Relaxed structures: P6/mmm Li3N(10-10) on Fm-3m Li2S(110)

3 cells of Li3N(10-10) on 2 of Li2S(110), with [0001] along [1-10]; the film is strained by +4.5% and +3.9% in the plane and −1.0% along its normal. The learned potential PET-MAD placed the film on the substrate, for up to three pairs of terminations. DFT then relaxed up to 6 Å on each side of the interface, with the rest of the substrate held and the rest of the film rigid, and the same atoms of each slab alone.

The interface (108 Li, 24 N and 18 S atoms), relaxed in r2SCAN+rVV10:
150
Lattice="4.0021 0 0 0 11.3196 0 0 0 56" pbc="T T F"
S 0.004 0 7.549
S 0.004 5.66 7.549
Li 2.003 1.264 7.619
Li 2.004 4.395 7.613
Li 2.003 6.924 7.619
Li 2.004 10.054 7.613
Li 0.001 1.399 9.52
S 2.002 2.831 9.478
Li 0 4.262 9.521
Li 0.001 7.059 9.52
S 2.002 8.49 9.478
Li 0 9.922 9.521
S 0.001 0 11.526
Li 2.001 1.413 11.509
Li 2.003 4.248 11.508
S 0.001 5.66 11.526
Li 2.001 7.073 11.509
Li 2.003 9.908 11.508
Li 0 1.415 13.5
S 2.001 2.83 13.5
Li 0 4.245 13.5
Li 0 7.075 13.5
S 2.001 8.49 13.5
Li 0 9.905 13.5
S 0 0 15.501
Li 2.001 1.415 15.501
Li 2.001 4.245 15.501
S 0 5.66 15.501
Li 2.001 7.075 15.501
Li 2.001 9.905 15.501
Li 0 1.415 17.502
S 2.001 2.83 17.502
Li 0 4.245 17.502
Li 0 7.075 17.502
S 2.001 8.49 17.502
Li 0 9.905 17.502
Li 1.998 9.936 19.364
S 4.001 0.057 19.543
S 4 5.622 19.507
Li 1.994 7.028 19.451
Li 2.002 1.512 19.556
Li 2.004 4.234 19.599
S 1.992 8.536 21.283
Li 3.994 9.685 21.311
Li 3.979 7.083 21.457
Li 3.998 1.551 21.649
S 2.009 2.852 21.731
Li 0.029 4.363 21.706
Li 1.995 10.879 21.983
S 3.994 11.088 23.257
S 0.107 6.019 23.51
Li 1.786 7.956 23.616
Li 2.058 4.524 23.823
Li 1.864 1.168 23.962
Li 2.108 10.214 24.776
Li 2.285 6.42 25.102
Li 2.728 2.666 25.598
Li 0.169 4.747 25.597
Li 0.032 8.321 25.621
Li 0.036 0.488 25.659
N 2.026 8.395 25.719
N 2.022 0.847 25.927
N 2.148 4.462 25.953
Li 1.914 10.216 26.93
Li 1.263 2.558 27.039
Li 1.783 6.106 27.146
Li 2.122 8.245 27.769
Li 2.266 0.812 27.885
Li 2.455 4.209 27.877
Li 0.017 10.147 28.939
N 1.974 2.584 29.011
N 2.001 6.403 29.018
Li 3.982 6.428 29.03
N 2.027 10.172 28.955
Li 3.974 2.536 29.194
Li 1.942 0.733 30.006
Li 1.942 4.506 30.006
Li 1.942 8.279 30.006
Li 1.943 2.619 30.989
Li 1.943 6.393 30.989
Li 1.943 10.166 30.989
N 1.943 0.731 32.046
Li 3.944 0.732 32.044
N 1.943 4.504 32.046
Li 3.944 4.505 32.044
N 1.943 8.277 32.046
Li 3.944 8.278 32.044
Li 1.942 2.619 33.101
Li 1.942 6.393 33.101
Li 1.942 10.166 33.101
Li 1.943 0.733 34.084
Li 1.943 4.506 34.084
Li 1.943 8.279 34.084
N 1.943 2.617 35.141
Li 3.944 2.619 35.139
N 1.943 6.39 35.141
Li 3.944 6.392 35.139
N 1.943 10.164 35.141
Li 3.944 10.165 35.139
Li 1.942 0.733 36.196
Li 1.942 4.506 36.196
Li 1.942 8.279 36.196
Li 1.943 2.619 37.179
Li 1.943 6.393 37.179
Li 1.943 10.166 37.179
N 1.943 0.731 38.236
Li 3.944 0.732 38.234
N 1.943 4.504 38.236
Li 3.944 4.505 38.234
N 1.943 8.277 38.236
Li 3.944 8.278 38.234
Li 1.942 2.619 39.291
Li 1.942 6.393 39.291
Li 1.942 10.166 39.291
Li 1.943 0.733 40.273
Li 1.943 4.506 40.273
Li 1.943 8.279 40.273
N 1.943 2.617 41.331
Li 3.944 2.619 41.329
N 1.943 6.39 41.331
Li 3.944 6.392 41.329
N 1.943 10.164 41.331
Li 3.944 10.165 41.329
Li 1.942 0.733 42.386
Li 1.942 4.506 42.386
Li 1.942 8.279 42.386
Li 1.943 2.619 43.368
Li 1.943 6.393 43.368
Li 1.943 10.166 43.368
N 1.94 0.732 44.411
Li 3.942 0.731 44.406
N 1.94 4.505 44.411
Li 3.942 4.504 44.406
N 1.94 8.278 44.411
Li 3.942 8.278 44.406
Li 1.938 2.614 45.467
Li 1.938 6.387 45.467
Li 1.938 10.161 45.467
Li 1.948 0.726 46.423
Li 1.948 4.499 46.423
Li 1.948 8.273 46.423
N 1.944 2.617 47.499
N 1.944 6.391 47.499
N 1.944 10.164 47.499
Li 3.947 2.614 47.559
Li 3.947 6.387 47.559
Li 3.947 10.161 47.559
Li 1.945 0.726 48.528
Li 1.945 4.499 48.528
Li 1.945 8.273 48.528

The strained slab of P6/mmm Li3N(10-10) alone (72 Li and 24 N atoms), relaxed in r2SCAN+rVV10:
96
Lattice="4.0021 0 0 0 11.3196 0 0 0 38.4" pbc="T T F"
Li 1.94 2.585 7.362
Li 1.947 6.365 7.36
Li 1.944 10.13 7.362
Li 3.947 0.71 8.334
Li 3.946 4.486 8.332
Li 3.946 8.257 8.332
N 1.943 0.718 8.392
N 1.942 4.492 8.392
N 1.944 8.262 8.39
Li 1.949 2.614 9.465
Li 1.941 6.381 9.462
Li 1.948 10.156 9.47
Li 1.947 0.724 10.421
Li 1.95 4.497 10.425
Li 1.949 8.265 10.422
N 1.949 2.614 11.477
Li 3.95 2.612 11.481
N 1.948 6.387 11.476
Li 3.949 6.386 11.479
N 1.949 10.16 11.476
Li 3.951 10.16 11.481
Li 1.949 0.73 12.518
Li 1.949 4.503 12.518
Li 1.949 8.276 12.518
Li 1.95 2.616 13.5
Li 1.95 6.39 13.5
Li 1.95 10.163 13.5
N 1.95 0.728 14.557
Li 3.952 0.729 14.556
N 1.95 4.501 14.557
Li 3.952 4.502 14.556
N 1.95 8.274 14.557
Li 3.952 8.276 14.556
Li 1.949 2.616 15.613
Li 1.949 6.39 15.613
Li 1.949 10.163 15.613
Li 1.95 0.73 16.595
Li 1.95 4.503 16.595
Li 1.95 8.276 16.595
N 1.95 2.614 17.652
Li 3.952 2.616 17.651
N 1.95 6.387 17.652
Li 3.952 6.389 17.651
N 1.95 10.161 17.652
Li 3.952 10.162 17.651
Li 1.949 0.73 18.707
Li 1.949 4.503 18.707
Li 1.949 8.276 18.707
Li 1.95 2.616 19.69
Li 1.95 6.39 19.69
Li 1.95 10.163 19.69
N 1.95 0.728 20.747
Li 3.952 0.729 20.746
N 1.95 4.501 20.747
Li 3.952 4.502 20.746
N 1.95 8.274 20.747
Li 3.952 8.276 20.746
Li 1.949 2.616 21.802
Li 1.949 6.39 21.802
Li 1.949 10.163 21.802
Li 1.95 0.73 22.785
Li 1.95 4.503 22.785
Li 1.95 8.276 22.785
N 1.95 2.614 23.842
Li 3.952 2.616 23.84
N 1.95 6.387 23.842
Li 3.952 6.389 23.84
N 1.95 10.161 23.842
Li 3.952 10.162 23.84
Li 1.949 0.73 24.897
Li 1.949 4.503 24.897
Li 1.949 8.276 24.897
Li 1.95 2.616 25.88
Li 1.95 6.39 25.88
Li 1.95 10.163 25.88
N 1.947 0.729 26.923
Li 3.95 0.728 26.917
N 1.947 4.502 26.923
Li 3.95 4.502 26.917
N 1.947 8.275 26.923
Li 3.95 8.275 26.917
Li 1.945 2.611 27.978
Li 1.945 6.385 27.978
Li 1.945 10.158 27.978
Li 1.955 0.723 28.935
Li 1.955 4.497 28.935
Li 1.955 8.27 28.935
N 1.951 2.614 30.01
N 1.951 6.388 30.01
N 1.951 10.161 30.01
Li 3.954 2.611 30.07
Li 3.954 6.385 30.07
Li 3.954 10.158 30.07
Li 1.953 0.723 31.04
Li 1.953 4.496 31.04
Li 1.953 8.27 31.04
